Relaxed surfaces of CaTa2O6 (Pnma)

Miller indices refer to the conventional cell with roughly a = 11.1 Å, b = 7.5 Å, c = 5.4 Å. A slab's termination, or an adsorbate's site, needn't be the most stable one. Unless it was free, the lattice is the bulk crystal's, which may come from another functional.

A (201) slab (12 Ca, 72 O and 24 Ta atoms), relaxed in r2SCAN:
108
Lattice="7.5051 0 0 0 15.4302 0 0 0 26.169" pbc="T T F"
O 1.876 3.298 7.374
O 0.264 0.967 7.506
O 3.489 0.967 7.506
O 5.629 14.702 7.535
O 5.629 2.755 7.736
Ta 0.073 2.751 8.024
Ta 3.68 2.751 8.024
Ca 1.876 6.013 8.023
O 1.876 14.318 8.286
Ta 3.854 14.55 8.303
Ta 7.404 14.55 8.303
O 0.454 7.764 8.427
O 3.298 7.764 8.427
O 3.865 4.75 8.51
O 7.393 4.75 8.51
O 3.974 12.699 8.455
O 7.284 12.699 8.455
Ca 5.629 11.214 9.261
Ca 1.876 12.002 9.425
O 5.629 8.728 9.811
O 0.255 2.551 9.852
O 3.498 2.551 9.852
O 4.215 15.132 10.031
O 7.043 15.132 10.031
Ta 0.05 8.337 10.069
Ta 3.703 8.337 10.069
O 0.298 10.308 10.12
O 3.455 10.308 10.12
O 1.876 5.042 10.216
Ta 3.816 4.779 10.447
Ta 7.442 4.779 10.447
O 5.629 4.05 10.659
Ca 5.629 1.669 10.793
O 1.876 8.052 10.825
O 4.228 6.532 10.9
O 7.029 6.532 10.9
O 0.476 12.667 11.394
O 3.277 12.667 11.394
O 1.876 15.089 11.495
O 5.629 11.23 11.574
Ca 1.876 2.079 11.671
Ta 0.06 14.418 11.866
Ta 3.693 14.418 11.866
Ta 3.788 10.789 12.139
Ta 7.47 10.789 12.139
O 0.405 4.004 12.227
O 3.348 4.004 12.227
O 5.629 14.12 12.154
O 4.07 8.942 12.299
O 7.188 8.942 12.299
O 4.051 1.062 12.39
O 7.206 1.062 12.39
O 1.876 10.551 12.541
Ca 5.629 7.275 12.965
Ca 1.876 8.155 13.204
O 5.629 4.879 13.629
O 0.299 14.368 13.779
O 3.454 14.368 13.779
O 0.317 6.488 13.87
O 3.435 6.488 13.87
O 4.157 11.426 13.942
O 7.1 11.426 13.942
O 1.876 1.311 14.015
Ta 0.035 4.641 14.03
Ta 3.717 4.641 14.03
Ta 3.812 1.012 14.303
Ta 7.445 1.012 14.303
Ca 5.629 13.351 14.498
O 1.876 4.201 14.595
O 5.629 0.342 14.674
O 4.229 2.763 14.776
O 7.029 2.763 14.776
O 5.629 7.378 15.344
O 0.476 8.899 15.269
O 3.277 8.899 15.269
Ca 1.876 13.761 15.376
O 1.876 11.38 15.51
Ta 0.063 10.651 15.722
Ta 3.689 10.651 15.722
O 4.05 5.123 16.049
O 7.207 5.123 16.049
O 5.629 10.389 15.953
O 0.462 0.298 16.138
O 3.29 0.298 16.138
Ta 3.803 7.094 16.1
Ta 7.455 7.094 16.1
O 4.007 12.879 16.317
O 7.25 12.879 16.317
O 1.876 6.702 16.358
Ca 5.629 3.428 16.744
Ca 1.876 4.216 16.908
O 0.221 2.731 17.714
O 3.531 2.731 17.714
O 4.207 7.667 17.742
O 7.051 7.667 17.742
O 0.112 10.68 17.659
O 3.64 10.68 17.659
Ta 0.101 0.88 17.866
Ta 3.652 0.88 17.866
O 5.629 1.112 17.883
Ca 5.629 9.417 18.146
Ta 3.825 12.679 18.146
Ta 7.432 12.679 18.146
O 1.876 12.675 18.433
O 1.876 0.728 18.634
O 4.016 14.463 18.663
O 7.242 14.463 18.663
O 5.629 12.132 18.795

A (010) slab (8 Ca, 48 O and 16 Ta atoms), relaxed in r2SCAN:
72
Lattice="5.3629 0 0 0 11.0927 0 0 0 30.0302" pbc="T T F"
O 1.751 4.213 7.373
O 2.253 7.23 7.443
Ca 0.373 5.995 7.567
O 3.711 2.498 8.699
O 4.721 7.994 8.734
O 3.957 5.358 8.912
Ta 2.493 3.962 8.987
O 4.275 10.851 8.973
Ta 2.901 7.134 9.121
Ta 5.086 1.487 9.61
O 1.515 5.77 9.592
Ta 0.184 9.522 9.579
O 1.22 0.185 9.699
O 0.896 2.994 9.712
O 1.975 8.756 9.762
Ca 5.163 5.09 11.101
O 3.046 3.926 11.165
O 3.587 6.939 11.173
O 4.419 1.333 11.301
O 4.961 9.456 11.305
Ca 2.832 10.612 11.298
O 0.713 3.151 12.631
O 1.465 5.792 12.732
O 1.923 8.728 12.657
O 1.199 0.242 12.853
Ta 2.518 3.977 12.948
Ta 2.922 7.098 12.9
Ta 5.181 1.585 13.268
O 3.906 5.304 13.37
Ta 0.232 9.542 13.371
O 4.135 10.845 13.506
O 3.395 2.379 13.581
O 4.626 7.917 13.604
O 1.806 4.198 14.931
Ca 0.209 6.008 14.915
O 2.353 7.163 14.961
Ca 2.472 0.462 15.115
O 0.329 1.617 15.069
O 0.876 9.744 15.099
O 3.419 2.37 16.427
O 4.65 7.925 16.45
O 3.909 5.298 16.524
Ta 2.449 3.996 16.659
O 4.139 10.85 16.66
Ta 2.864 7.132 16.763
Ta 5.122 1.551 17.131
Ta 0.164 9.523 17.082
O 1.482 5.788 17.177
O 1.216 0.246 17.299
O 0.758 3.182 17.373
O 1.969 8.698 17.399
O 3.084 3.91 18.725
Ca 5.213 5.066 18.732
O 3.625 6.879 18.73
O 4.457 1.392 18.857
O 4.999 9.473 18.865
Ca 2.882 10.637 18.929
O 0.706 3.21 20.268
O 1.462 5.731 20.332
O 1.785 8.541 20.318
O 1.166 0.224 20.438
Ta 2.959 7.033 20.42
Ta 2.498 3.976 20.451
Ta 5.143 1.587 20.91
Ta 0.189 9.509 21.044
O 3.769 5.305 21.057
O 4.088 10.904 21.118
O 3.324 2.448 21.296
O 4.333 8.044 21.331
Ca 2.309 0.448 22.463
O 0.429 1.684 22.587
O 0.93 9.759 22.657

A (101) slab (12 Ca, 72 O and 24 Ta atoms), relaxed in r2SCAN:
108
Lattice="7.5051 0 0 0 12.3211 0 0 0 29.502" pbc="T T F"
O 0.427 3.583 7.91
O 3.326 3.583 7.91
Ca 1.876 7.886 7.954
Ca 1.876 1.854 8.113
O 1.876 11.454 8.273
O 0.32 6.506 8.692
O 3.433 6.506 8.692
O 5.629 10.965 8.842
O 3.886 0.803 8.957
O 7.372 0.803 8.957
O 0.371 9.253 9.001
O 3.381 9.253 9.001
Ta 0.067 11.128 9.099
Ta 3.686 11.128 9.099
O 5.629 4.786 9.186
Ta 0.048 4.669 9.28
Ta 3.705 4.669 9.28
O 5.629 7.93 9.767
O 1.876 4.584 10.114
Ta 3.847 7.661 10.388
Ta 7.41 7.661 10.388
O 1.876 1.522 10.494
O 4.167 3.208 10.742
O 7.091 3.208 10.742
O 1.876 7.683 10.66
Ta 3.814 1.412 10.823
Ta 7.444 1.412 10.823
O 0.262 11.409 10.897
O 3.491 11.409 10.897
O 5.629 0.764 11.226
O 4.029 5.985 11.211
O 7.229 5.985 11.211
O 4.191 8.782 11.941
O 7.067 8.782 11.941
Ca 5.629 10.795 12.073
Ca 5.629 4.561 12.268
Ca 1.876 5.513 12.255
O 0.416 1.216 12.742
O 3.336 1.216 12.742
Ca 1.876 11.478 12.8
O 1.876 9.155 13.378
O 0.317 4.132 13.542
O 3.435 4.132 13.542
O 5.629 2.519 13.755
O 4.044 10.77 13.773
O 7.213 10.77 13.773
Ta 0.044 8.66 13.855
Ta 3.709 8.66 13.855
O 0.467 6.81 13.993
O 3.285 6.81 13.993
Ta 0.026 2.336 14.269
Ta 3.727 2.336 14.269
O 5.629 8.423 14.287
O 5.629 5.436 14.583
O 1.876 2.216 14.919
Ta 3.778 5.317 15.233
Ta 7.479 5.317 15.233
O 1.876 11.551 15.215
O 4.22 0.843 15.509
O 7.038 0.843 15.509
Ta 3.796 11.313 15.647
Ta 7.461 11.313 15.647
O 1.876 5.133 15.747
O 0.292 9.204 15.729
O 3.461 9.204 15.729
O 4.07 3.521 15.96
O 7.188 3.521 15.96
O 5.629 10.819 16.124
Ca 5.629 8.496 16.702
O 4.169 6.437 16.76
O 7.089 6.437 16.76
Ca 5.629 2.14 17.247
Ca 1.876 3.091 17.234
Ca 1.876 9.178 17.429
O 0.438 11.192 17.561
O 3.314 11.192 17.561
O 0.276 1.668 18.291
O 3.476 1.668 18.291
O 1.876 6.888 18.276
O 4.015 8.564 18.605
O 7.243 8.564 18.605
Ta 0.061 6.241 18.679
Ta 3.691 6.241 18.679
O 0.414 4.445 18.76
O 3.338 4.445 18.76
O 5.629 12.291 18.842
O 5.629 6.131 19.008
Ta 0.095 12.312 19.114
Ta 3.658 12.312 19.114
O 5.629 3.069 19.388
O 1.876 12.044 19.735
Ta 3.8 2.984 20.222
Ta 7.457 2.984 20.222
O 1.876 2.866 20.316
Ta 3.819 8.846 20.403
Ta 7.438 8.846 20.403
O 0.134 6.849 20.545
O 3.619 6.849 20.545
O 4.124 10.72 20.501
O 7.134 10.72 20.501
O 1.876 9.009 20.66
O 4.072 1.147 20.81
O 7.185 1.147 20.81
O 5.629 8.519 21.229
Ca 5.629 5.799 21.389
Ca 5.629 12.087 21.548
O 4.179 4.07 21.592
O 7.079 4.07 21.592

A (001) slab (8 Ca, 48 O and 16 Ta atoms), relaxed in r2SCAN:
72
Lattice="7.5051 0 0 0 11.0927 0 0 0 25.5188" pbc="T T F"
O 0.204 5.293 7.577
O 3.549 5.293 7.577
O 5.629 7.197 7.816
O 0.369 2.218 8.093
O 3.384 2.218 8.093
O 1.876 7.339 8.435
Ta 3.816 6.938 8.529
Ta 7.441 6.938 8.529
Ta 0.046 3.813 8.847
Ta 3.706 3.813 8.847
O 5.629 3.94 8.767
Ca 5.629 10.507 8.85
Ca 1.876 0.761 9.068
O 4.091 8.825 9.306
O 7.167 8.825 9.306
O 1.876 4.182 9.575
O 3.998 5.994 10.073
O 7.26 5.994 10.073
O 4.043 0.319 10.17
O 7.215 0.319 10.17
O 1.876 9.817 10.495
O 4.125 3.199 10.781
O 7.132 3.199 10.781
Ta 0.073 9.483 11.137
Ta 3.68 9.483 11.137
O 1.876 1.58 11.232
Ca 1.876 5.813 11.293
O 5.629 9.497 11.504
Ca 5.629 4.998 11.624
Ta 3.805 1.568 11.667
Ta 7.453 1.568 11.667
O 0.467 7.885 12.063
O 3.286 7.885 12.063
O 5.629 1.354 12.348
O 0.274 10.777 12.611
O 3.479 10.777 12.611
O 0.274 5.23 12.908
O 3.479 5.23 12.908
O 5.629 6.901 13.171
O 0.467 2.338 13.456
O 3.286 2.338 13.456
Ta 3.805 7.114 13.852
Ta 7.453 7.114 13.852
Ca 5.629 10.545 13.895
O 5.629 3.951 14.015
Ca 1.876 0.267 14.225
O 1.876 7.127 14.287
Ta 0.073 3.937 14.381
Ta 3.68 3.937 14.381
O 4.125 8.746 14.738
O 7.132 8.746 14.738
O 1.876 4.271 15.024
O 4.043 5.866 15.349
O 7.215 5.866 15.349
O 3.998 0.447 15.446
O 7.26 0.447 15.446
O 1.876 9.729 15.944
O 4.091 3.279 16.213
O 7.167 3.279 16.213
Ca 1.876 6.307 16.45
Ca 5.629 4.961 16.669
Ta 0.046 9.36 16.672
Ta 3.706 9.36 16.672
O 5.629 9.486 16.752
Ta 3.816 1.392 16.989
Ta 7.441 1.392 16.989
O 1.876 1.793 17.084
O 0.369 7.765 17.426
O 3.384 7.765 17.426
O 5.629 1.651 17.703
O 0.204 10.84 17.942
O 3.549 10.84 17.942
